Relaxed surfaces of W2Si (Fddd)

Miller indices refer to the conventional cell with roughly a = 4.9 Å, b = 8.5 Å, c = 16.9 Å. A slab's termination, or an adsorbate's site, needn't be the most stable one. Unless it was free, the lattice is the bulk crystal's, which may come from another functional.

A (101) slab (16 Si and 32 W atoms), relaxed in RPBE:
48
Lattice="8.5421 0 0 0 8.8436 0 0 0 22.9814" pbc="T T F"
Si 1.085 4.196 7.255
Si 7.457 8.618 7.255
W 5.121 3.436 7.811
W 3.421 7.858 7.811
Si 1.153 0.22 8.111
W 8.095 2.188 8.096
W 2.661 2.362 8.064
Si 7.389 4.642 8.111
W 0.447 6.61 8.096
W 5.881 6.784 8.064
W 5.421 0.938 8.397
W 3.122 5.36 8.397
Si 3.176 0.519 9.752
Si 5.366 4.94 9.752
W 0.963 4.172 9.94
W 7.579 8.594 9.94
W 3.875 2.905 10.342
W 6.81 2.894 10.278
W 1.732 7.316 10.278
W 4.667 7.327 10.342
W 1.041 1.554 10.664
W 7.501 5.976 10.664
Si 5.362 0.861 10.908
Si 3.18 5.283 10.908
Si 7.451 1.182 12.073
Si 1.091 5.603 12.073
W 3.23 0.489 12.318
W 5.312 4.911 12.318
W 8.146 3.559 12.64
W 0.396 7.981 12.64
W 2.539 3.57 12.703
W 6.003 7.992 12.703
W 5.234 2.292 13.042
W 3.308 6.714 13.042
Si 1.095 1.524 13.229
Si 7.447 5.946 13.229
W 7.393 1.105 14.584
W 1.15 5.527 14.584
Si 3.118 1.823 14.87
W 6.932 4.102 14.917
W 3.824 4.277 14.885
Si 5.424 6.244 14.87
W 1.61 8.524 14.917
W 4.718 8.699 14.885
W 0.85 3.028 15.171
W 7.692 7.45 15.171
Si 5.356 2.269 15.726
Si 3.186 6.691 15.726

A (101) slab with H2O added as an adsorbate (2 H, 1 O, 16 Si and 32 W atoms), relaxed in RPBE with the first 24 atoms held:
51
Lattice="8.5421 0 0 0 8.8436 0 0 0 22.9814" pbc="T T F"
Si 1.085 4.196 6.005
Si 7.457 8.618 6.005
W 5.121 3.436 6.561
W 3.421 7.858 6.561
W 8.095 2.188 6.846
W 2.661 2.362 6.814
W 0.447 6.61 6.846
W 5.881 6.784 6.814
Si 1.153 0.22 6.861
Si 7.389 4.642 6.861
W 5.421 0.938 7.147
W 3.122 5.36 7.147
Si 3.176 0.519 8.502
Si 5.366 4.94 8.502
W 0.963 4.172 8.69
W 7.579 8.594 8.69
W 6.81 2.894 9.028
W 1.732 7.316 9.028
W 3.875 2.905 9.092
W 4.667 7.327 9.092
W 1.041 1.554 9.414
W 7.501 5.976 9.414
Si 5.362 0.861 9.658
Si 3.18 5.283 9.658
Si 7.452 1.182 10.822
Si 1.085 5.606 10.822
W 3.23 0.486 11.062
W 5.319 4.917 11.069
W 8.143 3.562 11.388
W 0.405 7.984 11.38
W 2.537 3.574 11.45
W 6.013 7.987 11.456
W 5.237 2.293 11.794
W 3.304 6.711 11.787
Si 1.091 1.53 11.973
Si 7.452 5.958 12.008
W 7.393 1.084 13.331
W 1.149 5.515 13.327
Si 3.108 1.823 13.613
W 3.816 4.272 13.636
Si 5.412 6.24 13.592
W 4.689 8.695 13.615
W 6.919 4.079 13.661
W 1.583 8.539 13.664
W 0.844 3.025 13.928
W 7.676 7.451 14.002
Si 5.35 2.25 14.478
Si 3.176 6.699 14.464
H 7.911 5.997 16.204
O 7.716 6.959 16.248
H 8.532 7.366 16.595

A (101) slab with NH3 added as an adsorbate (3 H, 1 N, 16 Si and 32 W atoms), relaxed in RPBE with the first 24 atoms held:
52
Lattice="8.5421 0 0 0 8.8436 0 0 0 22.9814" pbc="T T F"
Si 1.085 4.196 6.005
Si 7.457 8.618 6.005
W 5.121 3.436 6.561
W 3.421 7.858 6.561
W 8.095 2.188 6.846
W 2.661 2.362 6.814
W 0.447 6.61 6.846
W 5.881 6.784 6.814
Si 1.153 0.22 6.861
Si 7.389 4.642 6.861
W 5.421 0.938 7.147
W 3.122 5.36 7.147
Si 3.176 0.519 8.502
Si 5.366 4.94 8.502
W 0.963 4.172 8.69
W 7.579 8.594 8.69
W 6.81 2.894 9.028
W 1.732 7.316 9.028
W 3.875 2.905 9.092
W 4.667 7.327 9.092
W 1.041 1.554 9.414
W 7.501 5.976 9.414
Si 5.362 0.861 9.658
Si 3.18 5.283 9.658
Si 7.452 1.183 10.82
Si 1.084 5.605 10.824
W 3.229 0.483 11.062
W 5.32 4.918 11.068
W 2.538 3.572 11.449
W 8.144 3.563 11.388
W 0.41 7.986 11.368
W 6.02 7.987 11.457
W 5.235 2.296 11.798
W 3.302 6.707 11.79
Si 1.09 1.528 11.972
Si 7.453 5.959 12.011
W 7.39 1.081 13.324
W 1.136 5.532 13.332
Si 3.095 1.825 13.617
W 3.808 4.271 13.638
Si 5.403 6.24 13.565
W 4.669 8.696 13.609
W 6.905 4.075 13.658
W 1.567 8.532 13.669
W 0.836 3.028 13.917
W 7.661 7.456 14.025
Si 5.341 2.243 14.482
Si 3.173 6.698 14.472
N 7.478 7.239 16.283
H 8.216 6.618 16.624
H 6.577 6.85 16.57
H 7.589 8.15 16.734

A (100) slab (16 Si and 32 W atoms), relaxed in RPBE:
48
Lattice="8.5421 0 0 4.271 8.4963 0 0 0 23.329" pbc="T T F"
Si 7.478 0 7.21
Si 3.199 4.249 7.21
W 7.242 5.154 7.593
W 4.722 6.237 7.577
W 10.226 6.507 7.577
W 7.706 7.59 7.593
Si 1.137 0.148 8.218
Si 9.541 4.1 8.218
W 5.428 0.77 8.656
W 8.04 2.065 8.681
W 2.637 2.183 8.681
W 5.249 3.479 8.656
W 3.132 5.026 9.819
W 8.971 6.339 9.835
W 5.977 6.405 9.835
W 11.817 7.718 9.819
Si 7.492 4.268 9.866
Si 7.457 8.476 9.866
W 1.046 0.755 11
W 3.896 2.129 11.042
W 6.781 2.119 11.042
W 9.631 3.494 11
Si 5.332 4.254 11.051
Si 9.616 8.49 11.051
Si 7.468 0.006 12.278
Si 3.21 4.242 12.278
W 7.453 5.003 12.329
W 4.646 6.367 12.287
W 10.303 6.378 12.287
W 7.496 7.742 12.329
Si 1.085 0.02 13.463
W 5.267 0.778 13.51
W 2.565 2.091 13.494
W 8.113 2.157 13.494
W 5.41 3.47 13.51
Si 9.592 4.228 13.463
W 5.905 6.313 14.648
W 9.044 6.432 14.648
W 3.293 5.018 14.673
W 11.656 7.727 14.673
Si 7.543 4.397 15.111
Si 7.406 8.348 15.111
W 0.836 0.906 15.736
W 9.842 3.342 15.736
W 6.858 1.989 15.752
W 3.82 2.259 15.752
Si 5.335 0 16.119
Si 5.343 4.248 16.119

A (100) slab with H2O added as an adsorbate (2 H, 1 O, 16 Si and 32 W atoms), relaxed in RPBE with the first 24 atoms held:
51
Lattice="8.5421 0 0 4.271 8.4963 0 0 0 23.329" pbc="T T F"
Si 7.478 0 5.96
Si 3.199 4.249 5.96
W 7.242 5.154 6.343
W 4.722 6.237 6.327
W 10.226 6.507 6.327
W 7.706 7.59 6.343
Si 1.137 0.148 6.968
Si 9.541 4.1 6.968
W 5.428 0.77 7.406
W 8.04 2.065 7.431
W 2.637 2.183 7.431
W 5.249 3.479 7.406
Si 7.492 4.268 8.616
W 3.132 5.026 8.569
W 8.971 6.339 8.585
W 5.977 6.405 8.585
W 11.817 7.718 8.569
Si 7.457 8.476 8.616
W 1.046 0.755 9.75
W 3.896 2.129 9.792
W 6.781 2.119 9.792
W 9.631 3.494 9.75
Si 5.332 4.254 9.801
Si 9.616 8.49 9.801
Si 7.471 0.008 11.026
Si 3.206 4.241 11.025
W 4.652 6.365 11.034
W 10.31 6.373 11.025
W 7.463 4.988 11.078
W 7.5 7.727 11.078
Si 1.09 0.018 12.208
W 2.594 2.076 12.229
Si 9.603 4.23 12.245
W 5.271 0.775 12.262
W 8.146 2.16 12.253
W 5.405 3.468 12.254
W 3.297 5.011 13.413
W 5.87 6.319 13.415
W 8.987 6.453 13.36
W 11.665 7.715 13.408
Si 7.512 4.391 13.814
Si 7.375 8.35 13.878
W 0.814 0.929 14.473
W 6.795 1.983 14.477
W 3.742 2.262 14.511
W 9.798 3.377 14.572
Si 5.33 4.223 14.861
Si 9.589 8.471 14.872
H 9.549 5.377 16.339
O 9.745 4.448 16.598
H 10.676 4.458 16.887

A (100) slab with NH3 added as an adsorbate (3 H, 1 N, 16 Si and 32 W atoms), relaxed in RPBE with the first 24 atoms held:
52
Lattice="8.5421 0 0 4.271 8.4963 0 0 0 23.329" pbc="T T F"
Si 7.478 0 5.96
Si 3.199 4.249 5.96
W 7.242 5.154 6.343
W 4.722 6.237 6.327
W 10.226 6.507 6.327
W 7.706 7.59 6.343
Si 1.137 0.148 6.968
Si 9.541 4.1 6.968
W 5.428 0.77 7.406
W 8.04 2.065 7.431
W 2.637 2.183 7.431
W 5.249 3.479 7.406
Si 7.492 4.268 8.616
W 3.132 5.026 8.569
W 8.971 6.339 8.585
W 5.977 6.405 8.585
W 11.817 7.718 8.569
Si 7.457 8.476 8.616
W 1.046 0.755 9.75
W 3.896 2.129 9.792
W 6.781 2.119 9.792
W 9.631 3.494 9.75
Si 5.332 4.254 9.801
Si 9.616 8.49 9.801
Si 7.471 0.006 11.028
Si 3.205 4.242 11.027
W 4.652 6.364 11.037
W 10.308 6.373 11.027
W 7.466 4.987 11.077
W 7.502 7.725 11.078
Si 1.09 0.017 12.207
W 2.6 2.071 12.225
Si 9.605 4.229 12.25
W 5.271 0.776 12.263
W 8.152 2.159 12.252
W 5.406 3.47 12.254
W 3.293 4.999 13.421
W 5.863 6.324 13.424
W 8.986 6.456 13.356
W 11.667 7.709 13.412
Si 7.51 4.39 13.797
Si 7.373 8.349 13.883
W 0.812 0.929 14.475
W 6.794 1.982 14.472
W 3.73 2.266 14.51
W 9.788 3.378 14.592
Si 5.333 4.219 14.865
Si 9.589 8.474 14.869
H 9.981 5.273 16.598
N 9.594 4.326 16.652
H 8.618 4.408 16.946
H 10.104 3.807 17.368
